Relaxed structures from a DFT study of Al on Si's site next to Se on Si's site in Si (Fd-3m)

They can include metastable forms, forms that only their symmetry keeps from distorting, and reference structures, such as a clean host or a free molecule. Many lattices were held, and may come from another functional. Learned potentials proposed many of the starting structures, and made any amorphous part.

A supercell with the defect (1 Al, 1 Se and 214 Si atoms, charge +1), relaxed in r2SCAN:
216
Lattice="16.3327 0 0 0 0 16.3327 0 -16.3327 0" pbc="T T T"
Si 11.568 -15.651 0.678
Si 0.68 -15.65 0.678
Si 6.132 -15.65 0.685
Si 3.404 -12.928 0.681
Si 8.848 -12.929 0.679
Si 14.289 -12.93 0.678
Si 0.68 -10.204 0.685
Si 6.126 -10.208 0.68
Si 11.567 -10.21 0.68
Si 3.403 -7.486 0.681
Si 8.847 -7.487 0.681
Si 14.289 -7.494 0.686
Si 0.681 -4.767 0.68
Si 6.125 -4.765 0.68
Si 11.566 -4.765 0.682
Si 3.406 -2.042 0.68
Si 8.843 -2.042 0.684
Si 14.289 -2.041 0.678
Si 4.768 -14.287 2.039
Si 10.209 -14.289 2.038
Si 15.652 -14.289 2.038
Si 2.045 -11.568 2.042
Si 7.488 -11.568 2.04
Si 12.929 -11.569 2.038
Si 4.765 -8.847 2.04
Si 10.208 -8.848 2.04
Si 15.651 -8.845 2.043
Si 2.042 -6.126 2.039
Si 7.487 -6.125 2.04
Si 12.927 -6.128 2.04
Si 4.765 -3.402 2.039
Si 10.209 -3.404 2.043
Si 15.65 -3.404 2.034
Si 2.045 -0.677 2.034
Si 7.486 -0.678 2.041
Si 12.929 -0.68 2.038
Si 3.404 -15.651 3.396
Si 8.842 -15.65 3.395
Si 14.283 -15.645 3.396
Si 0.676 -12.93 3.402
Si 6.126 -12.928 3.402
Si 11.567 -12.928 3.399
Si 3.404 -10.208 3.402
Si 8.847 -10.208 3.402
Si 14.289 -10.204 3.395
Si 0.684 -7.489 3.4
Si 6.127 -7.488 3.401
Si 11.567 -7.487 3.402
Si 3.409 -4.77 3.396
Si 8.847 -4.765 3.402
Si 14.29 -4.765 3.397
Si 0.68 -2.041 3.388
Si 6.129 -2.045 3.399
Si 11.569 -2.038 3.402
Si 2.042 -3.401 4.743
Si 15.652 -0.68 4.744
Si 2.052 -14.289 4.761
Si 7.489 -14.287 4.76
Si 12.926 -14.286 4.761
Si 4.766 -11.567 4.762
Si 10.208 -11.568 4.762
Si 15.651 -11.556 4.751
Si 2.042 -8.849 4.762
Si 7.487 -8.847 4.762
Si 12.927 -8.849 4.76
Si 4.766 -6.127 4.761
Si 10.207 -6.126 4.762
Si 15.641 -6.135 4.753
Si 7.489 -3.402 4.762
Si 12.93 -3.411 4.762
Si 4.777 -0.668 4.751
Si 10.196 -0.679 4.75
Si 6.132 -15.651 6.124
Si 0.645 -15.632 6.115
Si 11.545 -15.649 6.103
Si 3.401 -12.925 6.126
Si 8.846 -12.928 6.123
Si 14.288 -12.908 6.103
Si 0.681 -10.209 6.122
Si 6.125 -10.208 6.123
Si 11.567 -10.207 6.124
Si 3.409 -7.493 6.119
Si 8.847 -7.486 6.124
Si 14.29 -7.493 6.125
Si 0.705 -4.79 6.099
Si 6.131 -4.77 6.118
Si 11.564 -4.762 6.127
Si 3.43 -2.065 6.097
Si 8.847 -2.042 6.122
Si 14.272 -2.007 6.116
Si 15.578 -3.493 7.4
Si 2.133 -0.605 7.395
Si 4.766 -14.289 7.475
Si 10.206 -14.286 7.484
Si 15.633 -14.255 7.473
Si 2.04 -11.567 7.487
Si 7.485 -11.568 7.482
Si 12.926 -11.567 7.484
Si 15.649 -8.854 7.484
Si 4.765 -8.849 7.485
Si 10.208 -8.845 7.483
Si 2.041 -6.145 7.486
Si 7.488 -6.126 7.485
Si 12.929 -6.126 7.476
Si 4.784 -3.401 7.486
Si 10.206 -3.401 7.487
Si 7.493 -0.677 7.483
Si 12.893 -0.662 7.471
Si 8.85 -15.65 8.847
Si 14.25 -15.613 8.779
Si 0.679 -12.926 8.849
Si 11.559 -12.92 8.849
Si 3.405 -10.209 8.847
Si 8.842 -10.203 8.847
Si 14.288 -10.211 8.848
Si 0.679 -7.501 8.848
Si 6.127 -7.489 8.843
Si 3.428 -4.79 8.822
Si 8.847 -4.767 8.847
Se 0.729 -2.087 8.798
Si 6.139 -2.041 8.847
Si 11.564 -2.041 8.848
Si 3.413 -15.632 8.883
Si 6.125 -12.93 8.851
Si 11.568 -7.487 8.852
Si 14.27 -4.775 8.885
Si 2.055 -14.255 10.227
Si 7.489 -14.289 10.207
Si 12.922 -14.283 10.194
Si 4.776 -11.556 10.209
Si 10.201 -11.562 10.207
Si 15.65 -11.569 10.21
Si 2.043 -8.854 10.211
Si 12.928 -8.851 10.208
Si 7.484 -8.845 10.209
Si 4.774 -6.135 10.219
Si 10.195 -6.137 10.209
Si 15.651 -6.146 10.21
Si 7.493 -3.404 10.21
Si 12.892 -3.417 10.228
Si 4.783 -0.68 10.208
Si 10.208 -0.678 10.21
Si 2.127 -3.492 10.281
Al 15.576 -0.605 10.284
Si 11.577 -15.656 11.566
Si 0.749 -15.613 11.61
Si 6.131 -15.645 11.577
Si 3.424 -12.908 11.572
Si 8.849 -12.93 11.571
Si 14.294 -12.94 11.566
Si 0.679 -10.212 11.572
Si 6.132 -10.203 11.571
Si 11.567 -10.212 11.571
Si 3.403 -7.493 11.57
Si 8.841 -7.494 11.571
Si 14.282 -7.495 11.578
Si 0.642 -4.775 11.589
Si 6.131 -4.765 11.57
Si 11.545 -4.786 11.574
Si 14.25 -2.112 11.61
Si 3.412 -2.007 11.588
Si 8.849 -2.041 11.571
Si 4.767 -14.286 12.934
Si 10.214 -14.295 12.926
Si 15.665 -14.283 12.938
Si 2.043 -11.567 12.934
Si 7.489 -11.569 12.931
Si 12.934 -11.575 12.926
Si 10.208 -8.85 12.931
Si 15.652 -8.851 12.932
Si 4.767 -8.849 12.933
Si 2.051 -6.126 12.931
Si 7.488 -6.128 12.933
Si 12.925 -6.128 12.935
Si 4.765 -3.411 12.93
Si 10.205 -3.403 12.934
Si 7.49 -0.68 12.931
Si 12.923 -0.693 12.937
Si 15.632 -3.417 12.968
Si 2.056 -0.661 12.966
Si 8.849 -15.651 14.292
Si 14.294 -15.656 14.282
Si 3.424 -15.649 14.315
Si 0.678 -12.92 14.302
Si 6.128 -12.928 14.293
Si 11.57 -12.932 14.29
Si 3.403 -10.207 14.293
Si 8.848 -10.21 14.293
Si 14.289 -10.212 14.292
Si 0.675 -7.486 14.292
Si 6.125 -7.487 14.293
Si 11.565 -7.49 14.294
Si 3.401 -4.762 14.296
Si 8.845 -4.765 14.294
Si 14.286 -4.786 14.315
Si 0.679 -2.041 14.296
Si 6.125 -2.038 14.291
Si 11.559 -2.04 14.301
Si 12.934 -14.295 15.646
Si 2.043 -14.286 15.654
Si 7.49 -14.289 15.651
Si 4.766 -11.568 15.652
Si 10.21 -11.57 15.65
Si 15.653 -11.562 15.659
Si 2.044 -8.845 15.651
Si 7.487 -8.848 15.652
Si 12.929 -8.85 15.652
Si 4.765 -6.126 15.653
Si 10.207 -6.126 15.653
Si 15.65 -6.137 15.665
Si 2.04 -3.401 15.654
Si 7.484 -3.404 15.651
Si 12.926 -3.404 15.655
Si 4.777 -0.679 15.664
Si 10.202 -0.681 15.658
Si 15.65 -0.678 15.652

A supercell with the defect (1 Se and 215 Si atoms), relaxed in r2SCAN:
216
Lattice="16.3327 0 0 0 0 16.3327 0 -16.3327 0" pbc="T T T"
Si 0.682 -15.651 0.683
Si 6.128 -15.653 0.686
Si 11.567 -15.651 0.684
Si 3.401 -12.932 0.68
Si 8.847 -12.929 0.681
Si 14.292 -12.927 0.684
Si 0.679 -10.205 0.686
Si 6.124 -10.208 0.681
Si 11.569 -10.207 0.68
Si 3.403 -7.486 0.681
Si 8.848 -7.485 0.68
Si 14.291 -7.485 0.679
Si 0.682 -4.765 0.684
Si 6.126 -4.764 0.68
Si 11.57 -4.763 0.679
Si 3.406 -2.041 0.684
Si 8.848 -2.042 0.68
Si 14.291 -2.042 0.683
Si 4.763 -14.291 2.042
Si 10.206 -14.291 2.043
Si 15.652 -14.291 2.041
Si 2.042 -11.569 2.042
Si 7.486 -11.569 2.042
Si 12.93 -11.568 2.041
Si 4.764 -8.847 2.042
Si 10.208 -8.846 2.041
Si 15.652 -8.845 2.04
Si 2.042 -6.127 2.043
Si 7.486 -6.125 2.041
Si 12.931 -6.124 2.039
Si 4.765 -3.403 2.041
Si 10.209 -3.402 2.04
Si 15.653 -3.403 2.042
Si 2.042 -0.681 2.041
Si 7.487 -0.681 2.04
Si 12.93 -0.68 2.042
Si 3.402 -15.653 3.402
Si 8.841 -15.653 3.399
Si 14.29 -15.653 3.401
Si 0.679 -12.93 3.402
Si 6.124 -12.931 3.403
Si 11.569 -12.931 3.403
Si 3.402 -10.209 3.403
Si 8.847 -10.208 3.403
Si 14.288 -10.205 3.4
Si 0.68 -7.491 3.4
Si 6.124 -7.486 3.403
Si 11.569 -7.486 3.401
Si 3.402 -4.764 3.403
Si 8.847 -4.764 3.401
Si 14.29 -4.766 3.399
Si 0.68 -2.043 3.401
Si 6.128 -2.044 3.4
Si 11.566 -2.043 3.4
Si 2.042 -14.291 4.764
Si 7.485 -14.291 4.764
Si 12.931 -14.293 4.763
Si 4.764 -11.569 4.764
Si 10.209 -11.569 4.764
Si 15.652 -11.565 4.759
Si 2.042 -8.847 4.764
Si 7.486 -8.847 4.764
Si 12.93 -8.847 4.762
Si 4.763 -6.124 4.764
Si 10.208 -6.125 4.761
Si 15.653 -6.132 4.753
Si 2.04 -3.402 4.763
Si 7.486 -3.403 4.762
Si 12.927 -3.406 4.757
Si 4.768 -0.681 4.759
Si 10.2 -0.68 4.753
Si 15.65 -0.683 4.762
Si 0.679 -15.654 6.124
Si 6.125 -15.653 6.125
Si 11.56 -15.652 6.115
Si 3.401 -12.932 6.126
Si 8.847 -12.932 6.126
Si 14.287 -12.927 6.121
Si 0.679 -10.208 6.125
Si 6.124 -10.209 6.125
Si 11.569 -10.208 6.125
Si 3.401 -7.486 6.126
Si 8.847 -7.486 6.124
Si 14.292 -7.489 6.121
Si 0.681 -4.772 6.115
Si 6.125 -4.764 6.125
Si 11.568 -4.764 6.124
Si 3.406 -2.045 6.122
Si 8.844 -2.041 6.121
Si 14.285 -2.048 6.12
Si 4.764 -14.291 7.486
Si 10.211 -14.292 7.487
Si 15.659 -14.28 7.474
Si 2.042 -11.569 7.486
Si 7.486 -11.569 7.486
Si 12.931 -11.568 7.487
Si 4.763 -8.847 7.486
Si 10.206 -8.848 7.485
Si 15.652 -8.847 7.485
Si 2.04 -6.122 7.487
Si 7.485 -6.127 7.485
Si 12.927 -6.131 7.481
Si 4.765 -3.402 7.488
Si 10.202 -3.405 7.481
Si 15.636 -3.428 7.465
Si 2.053 -0.673 7.474
Si 7.486 -0.681 7.485
Si 12.904 -0.697 7.464
Si 14.15 -15.544 8.738
Si 0.788 -2.181 8.739
Si 3.403 -15.654 8.849
Si 8.845 -15.651 8.845
Si 0.679 -12.93 8.849
Si 6.125 -12.93 8.848
Si 11.561 -12.92 8.846
Si 3.402 -10.208 8.848
Si 8.841 -10.205 8.848
Si 14.29 -10.207 8.848
Si 0.682 -7.488 8.845
Si 6.128 -7.491 8.848
Si 11.567 -7.489 8.846
Si 3.412 -4.772 8.847
Si 8.843 -4.765 8.846
Si 14.288 -4.777 8.842
Si 6.126 -2.043 8.848
Si 11.556 -2.044 8.842
Si 2.053 -14.28 10.201
Si 7.486 -14.291 10.208
Si 12.904 -14.27 10.224
Si 4.768 -11.565 10.208
Si 10.2 -11.559 10.207
Si 15.65 -11.568 10.21
Si 2.042 -8.847 10.208
Si 7.487 -8.845 10.208
Si 12.93 -8.848 10.207
Si 4.774 -6.132 10.207
Si 10.208 -6.124 10.202
Si 15.653 -6.13 10.207
Si 2.063 -3.428 10.224
Si 7.485 -3.403 10.207
Si 12.923 -3.41 10.183
Si 4.765 -0.683 10.21
Si 10.203 -0.679 10.207
Se 15.657 -0.676 10.203
Si 6.126 -15.653 11.57
Si 11.556 -15.647 11.572
Si 3.406 -12.927 11.573
Si 8.844 -12.927 11.568
Si 14.285 -12.926 11.575
Si 0.68 -10.207 11.57
Si 6.128 -10.205 11.572
Si 11.566 -10.205 11.57
Si 3.406 -7.489 11.568
Si 8.848 -7.485 11.569
Si 14.291 -7.489 11.569
Si 0.686 -4.777 11.572
Si 6.128 -4.766 11.57
Si 11.57 -4.762 11.569
Si 3.408 -2.047 11.575
Si 8.844 -2.042 11.569
Si 0.79 -15.544 11.709
Si 14.209 -2.124 11.651
Si 4.765 -14.293 12.929
Si 10.202 -14.286 12.933
Si 2.04 -11.568 12.929
Si 7.486 -11.568 12.93
Si 12.927 -11.563 12.933
Si 4.765 -8.847 12.93
Si 10.209 -8.845 12.929
Si 15.653 -8.847 12.93
Si 2.047 -6.131 12.933
Si 7.488 -6.124 12.929
Si 12.933 -6.122 12.927
Si 4.77 -3.406 12.933
Si 10.211 -3.399 12.927
Si 15.677 -3.41 12.938
Si 7.485 -0.68 12.93
Si 12.923 -0.656 12.937
Si 15.636 -14.27 12.956
Si 2.064 -0.697 12.957
Si 3.413 -15.652 14.3
Si 8.843 -15.651 14.293
Si 14.288 -15.647 14.304
Si 0.681 -12.92 14.299
Si 6.125 -12.931 14.291
Si 11.568 -12.929 14.292
Si 3.402 -10.208 14.291
Si 8.847 -10.207 14.291
Si 14.29 -10.205 14.294
Si 0.682 -7.489 14.293
Si 6.126 -7.486 14.291
Si 11.57 -7.484 14.29
Si 3.404 -4.764 14.292
Si 8.849 -4.763 14.29
Si 14.291 -4.762 14.29
Si 0.686 -2.044 14.304
Si 6.128 -2.043 14.294
Si 11.57 -2.042 14.29
Si 2.04 -14.292 15.649
Si 10.21 -6.122 15.65
Si 12.933 -3.399 15.649
Si 7.485 -14.291 15.654
Si 12.927 -14.286 15.658
Si 4.763 -11.569 15.651
Si 10.208 -11.566 15.652
Si 15.653 -11.559 15.66
Si 2.042 -8.848 15.654
Si 7.486 -8.846 15.652
Si 12.931 -8.845 15.651
Si 4.766 -6.125 15.652
Si 15.658 -6.124 15.652
Si 2.047 -3.405 15.658
Si 7.488 -3.402 15.651
Si 4.774 -0.68 15.66
Si 10.208 -0.675 15.652
Si 15.653 -0.679 15.657
